Relaxed structures from a DFT study of Zn on W's site in free-standing monolayer 2H-WS2

They can include metastable forms and reference structures, such as a clean host or a free molecule. Learned potentials proposed many of the starting structures, and made any amorphous part.

A slab (S72W35Zn, charge +1, net moment 1 μB), relaxed in HSE06:
108
Lattice="18.9535 0 0 -9.4768 16.4142 0 0 0 19" pbc="T T F"
S 3.169 1.829 7.95
S 6.331 1.83 7.939
S 9.481 1.829 7.939
S 12.64 1.828 7.941
S 0.005 1.93 7.937
S -1.585 4.614 7.932
S 1.596 4.606 7.935
S 4.751 4.568 7.939
S 7.906 4.564 7.94
S 11.06 4.561 7.942
S 14.216 4.554 7.939
S -3.163 7.304 7.94
S 0.001 7.314 7.937
S 3.164 7.305 7.937
S 6.325 7.296 7.939
S 9.48 7.297 7.941
S 12.635 7.294 7.939
S -4.732 10.023 7.94
S -1.579 10.031 7.937
S 1.572 10.028 7.937
S 4.725 10.015 7.939
S 7.903 10.032 7.941
S 11.052 10.034 7.939
S -6.272 12.734 7.931
S 3.127 12.748 7.937
S 6.252 12.714 7.928
S -3.142 12.758 7.937
S -0.006 12.761 7.937
S 7.749 15.416 7.93
S -7.801 15.451 7.935
S -4.689 15.493 7.935
S -1.568 15.501 7.937
S 1.559 15.499 7.939
S 4.66 15.472 7.929
S 15.829 1.794 7.968
S 9.469 12.811 7.968
W 6.343 0.002 9.499
W 9.473 0.004 9.5
W 12.607 -0.002 9.5
W 4.753 2.744 9.499
W 7.907 2.741 9.5
W 11.059 2.736 9.5
W 14.225 2.732 9.5
W -1.543 2.823 9.5
W 1.607 2.802 9.499
W 0.002 5.501 9.5
W 3.174 5.492 9.499
W 6.327 5.477 9.499
W 9.482 5.474 9.5
W 12.64 5.472 9.5
W 15.786 5.483 9.5
W -1.579 8.215 9.5
W 1.581 8.213 9.5
W 4.741 8.202 9.5
W 7.899 8.21 9.5
W 11.059 8.21 9.5
W 14.213 8.205 9.5
W -3.152 10.938 9.5
W -0.004 10.94 9.5
W 3.145 10.931 9.5
W 6.303 10.919 9.5
W 12.642 10.929 9.5
W 9.479 10.953 9.5
W 7.783 13.628 9.5
W -7.802 13.666 9.499
W -4.711 13.665 9.5
W -1.573 13.676 9.5
W 1.562 13.672 9.5
W 4.695 13.653 9.5
W 6.217 16.342 9.5
W -6.246 16.405 9.498
Zn 9.459 16.403 9.494
S 3.169 1.829 11.048
S 15.829 1.794 11.032
S 9.469 12.812 11.031
S 6.331 1.83 11.059
S 9.481 1.829 11.061
S 12.64 1.828 11.059
S 0.005 1.93 11.061
S -1.585 4.615 11.068
S 1.596 4.606 11.064
S 4.751 4.567 11.06
S 7.905 4.564 11.059
S 11.06 4.561 11.058
S 14.216 4.554 11.061
S -3.162 7.304 11.06
S 0.001 7.314 11.063
S 3.164 7.305 11.062
S 6.325 7.296 11.061
S 9.48 7.297 11.058
S 12.635 7.295 11.061
S -4.732 10.023 11.059
S -1.579 10.031 11.063
S 1.572 10.028 11.063
S 4.725 10.015 11.061
S 7.903 10.032 11.059
S 11.052 10.034 11.06
S -6.273 12.735 11.068
S 3.127 12.748 11.064
S 6.253 12.715 11.072
S -3.142 12.758 11.063
S -0.006 12.761 11.063
S 7.751 15.417 11.068
S -7.803 15.453 11.06
S -4.69 15.493 11.063
S -1.569 15.501 11.062
S 1.559 15.498 11.061
S 4.661 15.472 11.072

A slab (S72W35Zn, net moment 2 μB), relaxed in HSE06:
108
Lattice="18.9535 0 0 -9.4768 16.4142 0 0 0 19" pbc="T T F"
S 6.324 1.827 7.942
S 9.483 1.825 7.941
S 12.648 1.822 7.942
S 0.014 1.965 7.937
S 14.222 4.549 7.942
S -1.583 4.627 7.933
S 1.598 4.628 7.931
S 4.747 4.566 7.941
S 7.904 4.558 7.942
S 11.063 4.555 7.943
S -3.163 7.31 7.941
S 0.001 7.326 7.937
S 3.164 7.313 7.938
S 6.322 7.292 7.941
S 9.481 7.289 7.942
S 12.638 7.289 7.941
S -4.735 10.025 7.94
S -1.581 10.037 7.938
S 1.572 10.035 7.938
S 4.725 10.017 7.938
S 7.896 10.02 7.941
S 11.056 10.023 7.942
S -6.291 12.74 7.936
S 6.267 12.716 7.931
S -3.15 12.761 7.94
S -0.007 12.765 7.938
S 3.132 12.75 7.937
S 7.782 15.419 7.937
S -7.823 15.459 7.93
S -4.703 15.491 7.936
S -1.573 15.501 7.94
S 1.564 15.498 7.941
S 4.678 15.47 7.934
S 3.156 1.822 7.957
S 15.846 1.793 7.973
S 9.477 12.769 7.957
W 6.334 -0.001 9.5
W 9.474 0.001 9.501
Zn 18.948 0.003 9.493
W 4.746 2.742 9.5
W 7.905 2.735 9.501
W 11.065 2.73 9.501
W 14.233 2.725 9.501
W -1.537 2.836 9.501
W 1.602 2.832 9.5
W -3.166 5.49 9.501
W 0.005 5.516 9.5
W 3.174 5.501 9.5
W 6.325 5.472 9.5
W 9.483 5.467 9.501
W 12.644 5.466 9.501
W -1.581 8.222 9.501
W 1.581 8.221 9.501
W 4.739 8.206 9.501
W 7.9 8.2 9.501
W 11.06 8.199 9.501
W 14.212 8.208 9.501
W -6.31 10.929 9.5
W -3.157 10.941 9.5
W -0.005 10.945 9.501
W 3.147 10.934 9.501
W 6.299 10.914 9.501
W 9.474 10.932 9.5
W -7.85 13.641 9.499
W 7.824 13.61 9.5
W -4.722 13.669 9.5
W -1.577 13.677 9.501
W 1.565 13.671 9.501
W 4.701 13.651 9.501
W 6.252 16.326 9.501
W -6.262 16.391 9.499
W 3.139 16.41 9.501
S 3.156 1.821 11.043
S 15.846 1.793 11.029
S 9.477 12.77 11.043
S 6.324 1.827 11.059
S 9.483 1.825 11.06
S 12.648 1.822 11.059
S 0.014 1.963 11.061
S 14.222 4.549 11.059
S -1.582 4.627 11.068
S 1.598 4.627 11.07
S 4.747 4.565 11.06
S 7.904 4.558 11.059
S 11.063 4.555 11.058
S -3.163 7.31 11.06
S 0.001 7.325 11.064
S 3.164 7.313 11.063
S 6.322 7.292 11.06
S 9.481 7.289 11.059
S 12.638 7.289 11.06
S -4.735 10.025 11.061
S -1.582 10.037 11.063
S 1.572 10.035 11.063
S 4.725 10.017 11.063
S 7.896 10.02 11.06
S 11.056 10.023 11.059
S -6.292 12.741 11.064
S 6.268 12.716 11.07
S -3.15 12.761 11.061
S -0.007 12.764 11.063
S 3.133 12.75 11.064
S 7.783 15.42 11.061
S -7.826 15.461 11.066
S -4.704 15.491 11.064
S -1.573 15.501 11.061
S 1.564 15.498 11.061
S 4.678 15.47 11.068

A slab (S72W35Zn), relaxed in HSE06:
108
Lattice="18.9535 0 0 -9.4768 16.4142 0 0 0 19" pbc="T T F"
S 3.154 1.83 7.947
S 6.327 1.824 7.938
S 9.481 1.824 7.941
S 12.647 1.824 7.942
S -0.015 1.979 7.927
S 14.221 4.55 7.942
S -1.587 4.646 7.925
S 1.593 4.608 7.941
S 4.746 4.56 7.942
S 7.903 4.559 7.94
S 11.062 4.556 7.942
S -3.164 7.315 7.94
S 0.003 7.327 7.936
S 3.165 7.307 7.937
S 6.323 7.292 7.94
S 9.48 7.29 7.941
S 12.637 7.291 7.94
S -4.733 10.028 7.938
S -1.58 10.038 7.937
S 1.575 10.034 7.938
S 4.731 10.02 7.938
S 7.901 10.023 7.943
S 11.06 10.022 7.938
S -6.294 12.74 7.94
S 3.134 12.748 7.937
S 6.283 12.731 7.942
S -3.149 12.761 7.936
S -0.006 12.763 7.937
S 9.469 12.766 7.947
S 7.756 15.438 7.929
S -4.703 15.494 7.939
S -1.574 15.499 7.938
S 1.56 15.497 7.941
S 4.66 15.466 7.926
S 15.854 1.79 7.983
S -7.836 15.466 7.956
W 6.337 0.001 9.499
W 9.471 0 9.5
Zn 18.919 0.021 9.503
W 4.747 2.731 9.499
W 7.902 2.736 9.499
W 11.063 2.732 9.5
W 14.231 2.726 9.5
W 1.615 2.799 9.499
W -1.531 2.868 9.499
W -3.168 5.497 9.5
W -0.002 5.518 9.5
W 3.17 5.494 9.499
W 6.324 5.472 9.499
W 9.482 5.468 9.499
W 12.642 5.467 9.5
W -4.741 8.212 9.499
W -1.58 8.224 9.499
W 1.583 8.22 9.5
W 4.742 8.205 9.5
W 7.9 8.201 9.499
W 11.058 8.202 9.499
W -3.155 10.943 9.499
W -0.003 10.944 9.5
W 3.15 10.933 9.5
W 6.304 10.922 9.5
W 9.485 10.936 9.499
W 12.644 10.926 9.499
W 7.863 13.616 9.5
W -7.862 13.661 9.5
W -4.716 13.665 9.499
W -1.578 13.675 9.499
W 1.565 13.67 9.5
W 4.698 13.657 9.501
W 6.229 16.306 9.5
W -6.285 16.39 9.499
W 3.133 16.41 9.5
S 15.854 1.79 11.017
S -7.834 15.465 11.046
S 3.155 1.831 11.051
S 6.326 1.824 11.06
S 9.481 1.825 11.059
S 12.647 1.824 11.058
S -0.014 1.98 11.073
S 14.221 4.55 11.058
S -1.587 4.646 11.074
S 1.593 4.608 11.058
S 4.747 4.559 11.056
S 7.903 4.559 11.058
S 11.062 4.556 11.057
S -3.164 7.315 11.059
S 0.003 7.327 11.063
S 3.165 7.307 11.061
S 6.323 7.292 11.059
S 9.48 7.29 11.058
S 12.637 7.291 11.058
S -4.733 10.028 11.06
S -1.58 10.038 11.062
S 1.575 10.033 11.062
S 4.731 10.02 11.062
S 7.901 10.023 11.057
S 11.06 10.022 11.06
S -6.293 12.74 11.059
S 3.134 12.748 11.064
S 6.283 12.731 11.059
S -3.149 12.761 11.063
S -0.007 12.763 11.062
S 9.469 12.765 11.052
S 7.757 15.438 11.073
S -4.703 15.494 11.059
S -1.575 15.499 11.061
S 1.559 15.497 11.06
S 4.661 15.466 11.075

A slab (S72W35Zn), relaxed in HSE06:
108
Lattice="18.9535 0 0 -9.4768 16.4142 0 0 0 19" pbc="T T F"
S 6.327 1.826 7.941
S 9.484 1.824 7.941
S 12.65 1.822 7.941
S 0.006 1.97 7.934
S 14.224 4.548 7.941
S -1.582 4.634 7.93
S 1.598 4.622 7.934
S 4.749 4.564 7.942
S 7.906 4.558 7.942
S 11.065 4.555 7.943
S -3.162 7.312 7.94
S 0.003 7.327 7.936
S 3.166 7.311 7.938
S 6.325 7.291 7.941
S 9.483 7.288 7.942
S 12.639 7.289 7.94
S -4.734 10.027 7.939
S -1.58 10.039 7.937
S 1.574 10.035 7.938
S 4.728 10.017 7.938
S 7.898 10.019 7.942
S 11.059 10.022 7.941
S -6.293 12.742 7.937
S 3.134 12.749 7.937
S 6.274 12.719 7.934
S -3.15 12.762 7.939
S -0.006 12.765 7.937
S 7.773 15.422 7.932
S -7.833 15.465 7.938
S -4.705 15.493 7.938
S -1.574 15.501 7.939
S 1.563 15.497 7.94
S 4.673 15.468 7.929
S 3.159 1.826 7.954
S 15.853 1.791 7.978
S 9.475 12.765 7.953
W 6.334 0 9.5
W 9.474 0.001 9.5
Zn 18.932 0.012 9.493
W 4.749 2.74 9.501
W 7.906 2.735 9.5
W 11.066 2.73 9.5
W 14.235 2.725 9.5
W -1.531 2.85 9.501
W 1.611 2.823 9.501
W -3.165 5.493 9.5
W 0.004 5.518 9.5
W 3.175 5.5 9.501
W 6.327 5.471 9.501
W 9.485 5.467 9.5
W 12.646 5.466 9.5
W -4.74 8.21 9.5
W -1.579 8.224 9.5
W 1.583 8.221 9.5
W 4.742 8.205 9.5
W 7.902 8.2 9.5
W 11.061 8.199 9.5
W -6.309 10.929 9.5
W -3.156 10.942 9.5
W -0.004 10.946 9.5
W 3.15 10.934 9.5
W 6.302 10.915 9.5
W 9.479 10.932 9.5
W -7.857 13.647 9.499
W 7.838 13.608 9.5
W -4.722 13.669 9.5
W -1.577 13.677 9.5
W 1.566 13.671 9.5
W 4.701 13.652 9.5
W 6.244 16.315 9.5
W -6.27 16.394 9.499
W 3.138 16.409 9.499
S 3.158 1.825 11.046
S 15.852 1.791 11.023
S 9.475 12.766 11.046
S 6.327 1.826 11.06
S 9.484 1.824 11.059
S 12.65 1.822 11.058
S 0.006 1.97 11.066
S 14.224 4.548 11.058
S -1.582 4.636 11.071
S 1.598 4.622 11.066
S 4.749 4.564 11.059
S 7.906 4.558 11.059
S 11.065 4.555 11.057
S -3.162 7.312 11.059
S 0.003 7.327 11.063
S 3.166 7.312 11.063
S 6.325 7.292 11.06
S 9.483 7.288 11.059
S 12.64 7.289 11.059
S -4.733 10.027 11.061
S -1.58 10.038 11.062
S 1.574 10.035 11.062
S 4.728 10.017 11.063
S 7.899 10.02 11.059
S 11.059 10.022 11.059
S -6.294 12.743 11.062
S 3.134 12.749 11.063
S 6.274 12.72 11.066
S -3.15 12.762 11.061
S -0.006 12.764 11.062
S 7.774 15.424 11.066
S -7.838 15.467 11.057
S -4.706 15.493 11.062
S -1.573 15.501 11.061
S 1.564 15.497 11.059
S 4.672 15.468 11.07

A slab (S72W35Zn, charge -1, net moment 1 μB), relaxed in r2SCAN+rVV10:
108
Lattice="19.0199 0 0 -9.5099 16.4717 0 0 0 19" pbc="T T F"
S 6.34 1.832 7.934
S 9.51 1.832 7.933
S 12.679 1.831 7.934
S 0 1.94 7.934
S -1.592 4.628 7.928
S 1.592 4.628 7.928
S 4.755 4.575 7.935
S 7.925 4.576 7.934
S 11.095 4.577 7.934
S 14.265 4.575 7.935
S -3.173 7.335 7.931
S 0 7.345 7.931
S 3.172 7.335 7.931
S 6.341 7.321 7.933
S 9.51 7.321 7.933
S 12.679 7.322 7.933
S -4.747 10.061 7.93
S -1.582 10.07 7.93
S 1.581 10.07 7.93
S 4.746 10.06 7.93
S 7.925 10.066 7.933
S 11.095 10.067 7.933
S -6.306 12.786 7.929
S -3.152 12.802 7.93
S -0.001 12.808 7.929
S 3.151 12.801 7.929
S 6.304 12.784 7.928
S 9.51 12.829 7.947
S -7.839 15.515 7.938
S -4.705 15.539 7.924
S 4.704 15.539 7.924
S 7.838 15.516 7.936
S -1.573 15.553 7.931
S 1.572 15.553 7.931
S 3.149 1.823 7.956
S 15.872 1.822 7.955
Zn 0.006 0.02 9.512
W 9.51 0 9.496
W 4.754 2.745 9.498
W 7.925 2.746 9.496
W 11.095 2.746 9.496
W 14.266 2.744 9.497
W -1.587 2.827 9.5
W 1.586 2.828 9.501
W -3.177 5.514 9.497
W 0 5.527 9.498
W 3.177 5.514 9.497
W 6.34 5.493 9.496
W 9.51 5.492 9.495
W 12.68 5.493 9.496
W -4.756 8.239 9.495
W -1.586 8.249 9.496
W 1.586 8.249 9.496
W 4.755 8.239 9.495
W 7.924 8.237 9.495
W 11.095 8.237 9.495
W -6.326 10.969 9.495
W -3.162 10.978 9.495
W 0 10.982 9.496
W 3.161 10.977 9.495
W 6.326 10.967 9.495
W 9.509 10.984 9.495
W -7.872 13.69 9.497
W -4.726 13.713 9.496
W -1.576 13.722 9.496
W 1.575 13.722 9.496
W 4.725 13.712 9.496
W 7.871 13.693 9.496
W -6.271 16.429 9.499
W 6.273 16.427 9.497
W -3.148 16.467 9.497
W 3.147 16.468 9.496
S 3.151 1.823 11.042
S 15.869 1.821 11.041
S 9.509 12.827 11.045
S 6.341 1.832 11.059
S 9.51 1.832 11.058
S 12.678 1.831 11.059
S 0 1.95 11.076
S -1.594 4.631 11.069
S 1.594 4.631 11.069
S 4.756 4.577 11.059
S 7.925 4.577 11.057
S 11.095 4.577 11.057
S 14.263 4.576 11.058
S -3.174 7.336 11.061
S 0 7.346 11.063
S 3.173 7.336 11.061
S 6.341 7.322 11.058
S 9.51 7.322 11.057
S 12.678 7.322 11.058
S -4.747 10.061 11.06
S -1.582 10.07 11.061
S 1.582 10.07 11.062
S 4.747 10.061 11.06
S 7.925 10.066 11.057
S 11.094 10.066 11.057
S -6.305 12.785 11.064
S -3.152 12.801 11.062
S 0 12.808 11.062
S 3.151 12.801 11.062
S 6.304 12.784 11.063
S -7.833 15.511 11.064
S -4.703 15.538 11.07
S 4.704 15.538 11.069
S 7.839 15.515 11.06
S -1.572 15.553 11.061
S 1.572 15.552 11.061

A slab (S72W35Zn, charge -1, net moment 3 μB), relaxed in r2SCAN+rVV10:
108
Lattice="19.0199 0 0 -9.5099 16.4717 0 0 0 19" pbc="T T F"
S 6.339 1.829 7.938
S 9.508 1.83 7.938
S 12.677 1.829 7.938
S -0.002 1.923 7.933
S -1.594 4.623 7.927
S 1.59 4.622 7.927
S 4.754 4.574 7.938
S 7.923 4.574 7.939
S 11.093 4.574 7.939
S 14.263 4.574 7.938
S -3.174 7.331 7.935
S -0.002 7.34 7.935
S 3.17 7.331 7.935
S 6.339 7.319 7.938
S 9.508 7.319 7.94
S 12.677 7.319 7.938
S -4.747 10.057 7.936
S -1.583 10.067 7.934
S 1.58 10.067 7.934
S 4.744 10.057 7.936
S 7.923 10.064 7.939
S 11.093 10.064 7.939
S -6.303 12.779 7.928
S -3.154 12.799 7.935
S -0.002 12.805 7.934
S 3.151 12.799 7.935
S 6.3 12.779 7.928
S -7.844 15.507 7.933
S -4.711 15.536 7.928
S 4.707 15.536 7.927
S 7.842 15.508 7.933
S -1.576 15.551 7.935
S 1.572 15.551 7.935
S 3.152 1.819 7.956
S 15.864 1.819 7.955
S 9.508 12.828 7.956
Zn 19.018 -0.002 9.494
W 4.752 2.743 9.5
W 7.924 2.743 9.501
W 11.092 2.743 9.5
W 14.264 2.743 9.5
W -1.589 2.821 9.499
W 1.585 2.821 9.499
W -3.176 5.509 9.5
W -0.002 5.519 9.499
W 3.173 5.509 9.5
W 6.338 5.49 9.501
W 9.508 5.489 9.501
W 12.678 5.49 9.501
W -4.756 8.235 9.501
W -1.587 8.245 9.5
W 1.584 8.245 9.5
W 4.752 8.235 9.501
W 7.922 8.234 9.501
W 11.094 8.234 9.501
W -6.326 10.965 9.501
W -3.163 10.974 9.501
W -0.002 10.98 9.501
W 3.159 10.974 9.501
W 6.323 10.965 9.501
W 9.508 10.981 9.501
W -7.86 13.684 9.5
W -4.731 13.71 9.501
W -1.577 13.72 9.501
W 1.574 13.72 9.5
W 4.727 13.71 9.5
W 7.857 13.684 9.5
W -6.274 16.433 9.5
W 6.27 16.433 9.499
W -3.152 16.464 9.5
W -0.002 16.469 9.5
W 3.148 16.464 9.5
S 3.152 1.819 11.044
S 15.865 1.819 11.043
S 9.508 12.829 11.044
S 6.338 1.828 11.062
S 9.508 1.83 11.063
S 12.678 1.829 11.062
S -0.002 1.921 11.063
S -1.593 4.622 11.072
S 1.59 4.622 11.072
S 4.753 4.574 11.062
S 7.923 4.574 11.062
S 11.093 4.574 11.062
S 14.263 4.574 11.062
S -3.173 7.331 11.065
S -0.002 7.339 11.065
S 3.17 7.331 11.065
S 6.339 7.319 11.064
S 9.508 7.319 11.063
S 12.677 7.318 11.064
S -4.747 10.057 11.066
S -1.583 10.066 11.067
S 1.58 10.066 11.067
S 4.744 10.057 11.066
S 7.923 10.064 11.063
S 11.093 10.064 11.063
S -6.303 12.78 11.073
S -3.154 12.8 11.066
S -0.002 12.806 11.067
S 3.151 12.8 11.066
S 6.3 12.78 11.072
S -7.846 15.509 11.065
S -4.712 15.537 11.072
S 4.708 15.537 11.072
S 7.844 15.51 11.063
S -1.576 15.551 11.065
S 1.572 15.551 11.065

A slab (S72W35Zn, charge -1, net moment 3 μB), relaxed in HSE06:
108
Lattice="18.9535 0 0 -9.4768 16.4142 0 0 0 19" pbc="T T F"
S 6.319 1.824 7.943
S 9.477 1.825 7.942
S 12.634 1.824 7.943
S 0 1.929 7.936
S -1.587 4.612 7.932
S 1.587 4.612 7.932
S 4.739 4.561 7.943
S 7.898 4.559 7.943
S 11.056 4.559 7.943
S 14.215 4.561 7.943
S -3.161 7.308 7.94
S 0 7.317 7.939
S 3.161 7.308 7.94
S 6.319 7.294 7.942
S 9.477 7.295 7.943
S 12.635 7.294 7.942
S -4.728 10.022 7.94
S -1.575 10.033 7.939
S 1.576 10.033 7.938
S 4.728 10.023 7.94
S 7.897 10.029 7.943
S 11.057 10.03 7.943
S -6.276 12.734 7.932
S 6.276 12.734 7.932
S -3.14 12.755 7.939
S 0 12.762 7.939
S 3.14 12.755 7.939
S -7.806 15.449 7.935
S 7.806 15.449 7.935
S -4.689 15.482 7.931
S -1.567 15.497 7.94
S 1.567 15.497 7.94
S 4.689 15.482 7.932
S 3.143 1.815 7.963
S 15.81 1.815 7.963
S 9.477 12.784 7.962
Zn 0 0 9.495
W 9.477 -0.001 9.5
W 4.739 2.736 9.5
W 7.898 2.735 9.5
W 11.055 2.735 9.5
W 14.215 2.736 9.5
W -1.583 2.819 9.5
W 1.583 2.819 9.5
W -3.164 5.494 9.5
W 0 5.504 9.5
W 3.164 5.493 9.5
W 6.318 5.472 9.5
W 9.477 5.471 9.5
W 12.636 5.472 9.5
W -4.738 8.207 9.5
W -1.58 8.218 9.5
W 1.58 8.218 9.5
W 4.738 8.207 9.5
W 7.897 8.206 9.5
W 11.057 8.206 9.5
W -6.301 10.927 9.5
W -3.149 10.936 9.5
W 0 10.943 9.5
W 3.15 10.937 9.5
W 6.302 10.927 9.5
W 9.477 10.942 9.5
W -7.827 13.634 9.499
W 7.827 13.634 9.499
W -4.71 13.662 9.5
W -1.569 13.673 9.5
W 1.569 13.673 9.5
W 4.71 13.662 9.5
W -6.244 16.375 9.499
W -3.137 16.408 9.5
W 3.137 16.408 9.5
W 6.244 16.375 9.5
S 3.143 1.814 11.037
S 15.811 1.814 11.037
S 9.477 12.785 11.037
S 6.319 1.824 11.057
S 9.477 1.825 11.059
S 12.635 1.824 11.058
S 0 1.928 11.063
S -1.587 4.612 11.069
S 1.587 4.611 11.068
S 4.739 4.56 11.057
S 7.898 4.559 11.057
S 11.056 4.56 11.057
S 14.215 4.561 11.058
S -3.161 7.308 11.061
S 0 7.317 11.061
S 3.161 7.308 11.061
S 6.319 7.294 11.058
S 9.477 7.295 11.057
S 12.635 7.295 11.059
S -4.728 10.023 11.061
S -1.575 10.033 11.062
S 1.576 10.033 11.062
S 4.729 10.023 11.061
S 7.897 10.03 11.057
S 11.057 10.03 11.057
S -6.276 12.734 11.068
S 6.277 12.734 11.068
S -3.14 12.756 11.061
S 0 12.762 11.062
S 3.14 12.755 11.062
S -7.807 15.45 11.062
S -4.69 15.482 11.068
S -1.567 15.498 11.061
S 1.567 15.497 11.061
S 4.69 15.482 11.068
S 7.808 15.45 11.062

A slab (S72W35Zn, charge -1, net moment 1 μB), relaxed in HSE06:
108
Lattice="18.9535 0 0 -9.4768 16.4142 0 0 0 19" pbc="T T F"
S 6.32 1.824 7.94
S 9.477 1.825 7.939
S 12.634 1.823 7.939
S 0 1.944 7.933
S -1.587 4.613 7.932
S 1.588 4.613 7.932
S 4.74 4.559 7.941
S 7.898 4.56 7.94
S 11.056 4.56 7.94
S 14.214 4.559 7.94
S -3.162 7.309 7.937
S 0 7.319 7.936
S 3.162 7.309 7.937
S 6.319 7.295 7.939
S 9.477 7.295 7.94
S 12.635 7.295 7.939
S -4.729 10.024 7.937
S -1.576 10.033 7.936
S 1.576 10.033 7.936
S 4.729 10.023 7.937
S 7.897 10.029 7.94
S 11.057 10.029 7.94
S -6.279 12.736 7.934
S 6.279 12.736 7.934
S -3.14 12.755 7.936
S 0 12.762 7.935
S 3.139 12.755 7.936
S -7.801 15.453 7.941
S -4.685 15.482 7.93
S -1.566 15.497 7.937
S 1.566 15.497 7.937
S 4.685 15.482 7.929
S 7.8 15.453 7.939
S 3.141 1.816 7.963
S 15.814 1.815 7.962
S 9.477 12.781 7.957
Zn 0.001 0.014 9.507
W 4.74 2.734 9.498
W 7.899 2.735 9.498
W 11.056 2.735 9.497
W 14.214 2.734 9.498
W -1.583 2.82 9.499
W 1.583 2.821 9.5
W -3.165 5.494 9.498
W 0 5.508 9.498
W 3.166 5.494 9.498
W 6.319 5.472 9.498
W 9.477 5.471 9.497
W 12.636 5.473 9.497
W -4.738 8.209 9.497
W -1.58 8.219 9.497
W 1.58 8.219 9.497
W 4.739 8.208 9.498
W 7.897 8.206 9.498
W 11.057 8.206 9.498
W -6.303 10.927 9.498
W -3.15 10.937 9.498
W 0 10.943 9.497
W 3.15 10.937 9.498
W 6.303 10.926 9.498
W 9.477 10.942 9.498
W -7.838 13.637 9.499
W 7.838 13.638 9.498
W -4.707 13.662 9.498
W -1.569 13.672 9.498
W 1.569 13.672 9.498
W 4.707 13.662 9.498
W -6.243 16.369 9.499
W -3.134 16.408 9.498
W 0 16.413 9.498
W 3.134 16.408 9.498
W 6.244 16.369 9.498
S 3.142 1.816 11.036
S 15.813 1.815 11.035
S 9.476 12.781 11.04
S 6.32 1.824 11.056
S 9.477 1.825 11.055
S 12.634 1.824 11.055
S 0 1.95 11.071
S -1.588 4.615 11.065
S 1.588 4.615 11.065
S 4.74 4.56 11.055
S 7.898 4.56 11.055
S 11.056 4.56 11.054
S 14.214 4.559 11.055
S -3.162 7.309 11.058
S 0 7.319 11.059
S 3.162 7.309 11.058
S 6.32 7.295 11.056
S 9.477 7.294 11.055
S 12.635 7.295 11.056
S -4.729 10.023 11.058
S -1.576 10.033 11.059
S 1.576 10.033 11.059
S 4.729 10.023 11.059
S 7.897 10.029 11.056
S 11.057 10.029 11.056
S -6.279 12.736 11.063
S 6.279 12.736 11.062
S -3.139 12.755 11.06
S 0 12.761 11.06
S 3.139 12.755 11.06
S -7.799 15.452 11.06
S -4.684 15.481 11.067
S -1.566 15.497 11.059
S 1.566 15.497 11.058
S 4.684 15.482 11.066
S 7.799 15.452 11.059

A slab (S72W35Zn, charge -1, net moment 1 μB), relaxed in HSE06:
108
Lattice="18.9535 0 0 -9.4768 16.4142 0 0 0 19" pbc="T T F"
S 6.32 1.823 7.942
S 9.477 1.824 7.942
S 12.634 1.823 7.942
S 0.001 1.946 7.932
S -1.587 4.613 7.934
S 1.588 4.613 7.934
S 4.74 4.559 7.943
S 7.898 4.559 7.943
S 11.056 4.559 7.943
S 14.214 4.559 7.943
S -3.162 7.308 7.939
S 0 7.318 7.938
S 3.162 7.308 7.94
S 6.319 7.294 7.942
S 9.477 7.294 7.943
S 12.634 7.294 7.942
S -4.729 10.023 7.939
S -1.576 10.033 7.938
S 1.576 10.032 7.938
S 4.729 10.022 7.939
S 7.897 10.028 7.942
S 11.057 10.029 7.943
S -6.279 12.735 7.936
S 6.279 12.734 7.935
S -3.14 12.754 7.938
S 0 12.761 7.938
S 3.139 12.754 7.938
S -7.799 15.451 7.94
S -4.685 15.481 7.932
S -1.566 15.496 7.939
S 1.566 15.496 7.939
S 4.684 15.481 7.931
S 7.799 15.451 7.939
S 3.141 1.815 7.964
S 15.813 1.815 7.963
S 9.477 12.781 7.958
Zn 0 0.012 9.496
W 4.74 2.734 9.501
W 7.898 2.735 9.5
W 11.056 2.735 9.5
W 14.214 2.733 9.5
W -1.583 2.82 9.5
W 1.583 2.82 9.501
W -3.166 5.494 9.5
W 0 5.507 9.5
W 3.166 5.493 9.5
W 6.319 5.472 9.5
W 9.477 5.471 9.5
W 12.636 5.472 9.5
W -4.738 8.208 9.5
W -1.58 8.218 9.5
W 1.58 8.218 9.5
W 4.738 8.207 9.5
W 7.897 8.206 9.5
W 11.057 8.206 9.5
W -6.303 10.926 9.5
W -3.15 10.936 9.5
W 0 10.942 9.5
W 3.15 10.936 9.5
W 6.302 10.925 9.5
W 9.476 10.942 9.5
W -7.837 13.637 9.5
W 7.837 13.637 9.499
W -4.707 13.661 9.5
W -1.569 13.672 9.5
W 1.569 13.672 9.5
W 4.706 13.661 9.5
W -6.244 16.369 9.5
W -3.135 16.408 9.5
W 0 16.412 9.5
W 3.134 16.408 9.5
W 6.244 16.368 9.499
S 3.141 1.815 11.037
S 15.813 1.814 11.036
S 9.476 12.782 11.041
S 6.32 1.823 11.059
S 9.477 1.824 11.058
S 12.634 1.823 11.058
S 0.001 1.947 11.069
S -1.587 4.614 11.067
S 1.588 4.614 11.067
S 4.74 4.559 11.058
S 7.898 4.559 11.057
S 11.056 4.559 11.057
S 14.214 4.559 11.057
S -3.162 7.308 11.061
S 0 7.318 11.062
S 3.162 7.308 11.061
S 6.319 7.294 11.059
S 9.477 7.294 11.058
S 12.634 7.294 11.058
S -4.729 10.023 11.061
S -1.576 10.033 11.062
S 1.576 10.033 11.062
S 4.729 10.023 11.061
S 7.896 10.028 11.058
S 11.056 10.029 11.058
S -6.279 12.735 11.065
S 6.279 12.735 11.064
S -3.139 12.754 11.062
S 0 12.761 11.062
S 3.139 12.754 11.062
S -7.801 15.452 11.058
S -4.685 15.481 11.069
S -1.566 15.496 11.061
S 1.566 15.496 11.061
S 4.685 15.481 11.068
S 7.801 15.453 11.058
